Relaxed point defects in PrOs4B4 (P42/n)

Each is one defect in a periodic cell, named by the atoms that it adds and removes. Nearby atoms may have rearranged, and its site needn't be the most stable one. Unless it was free, the lattice is the bulk crystal's, which may come from another functional.

One interstitial H atom (B16HOs16Pr4), relaxed in r2SCAN with the lattice free:
37
Lattice="0.0004 0.009 -8.0019 -7.5876 -0.0263 20.0051 0.0029 7.6244 19.9962" pbc="T T T"
B -0.257 0.638 -4.563
Os -1.091 0.812 -2.566
B -0.267 0.634 -0.565
B -3.132 0.237 1.431
Os -1.07 0.792 1.445
Os -3.002 1.081 3.433
Os -0.786 2.698 3.427
B -3.161 0.247 5.419
B -0.584 3.356 5.452
Os -2.994 1.068 7.437
Os -0.795 2.695 7.456
Os -2.712 2.987 9.428
B -0.645 3.546 9.435
B -3.535 3.142 11.435
H -0.808 5.258 12.797
Pr -5.679 1.913 12.993
Os -2.707 2.977 13.443
Pr -1.919 5.69 14.957
B -3.555 3.133 15.428
B -4.034 4.443 16.557
Pr -5.676 1.863 16.985
Os -4.888 4.586 18.562
Pr -1.928 5.717 18.812
B -3.989 4.455 20.557
Os -4.892 4.597 22.549
B -6.941 4.037 22.56
Os -6.846 4.896 24.574
Os -4.617 6.494 24.553
B -6.917 3.98 26.583
B -4.439 7.366 26.557
Os -4.569 6.494 28.549
Os -6.795 4.887 28.556
Os -6.487 6.808 30.539
B -4.434 7.355 30.547
B -7.205 7.038 32.552
Os -6.491 6.803 34.565
B -7.371 6.927 36.56
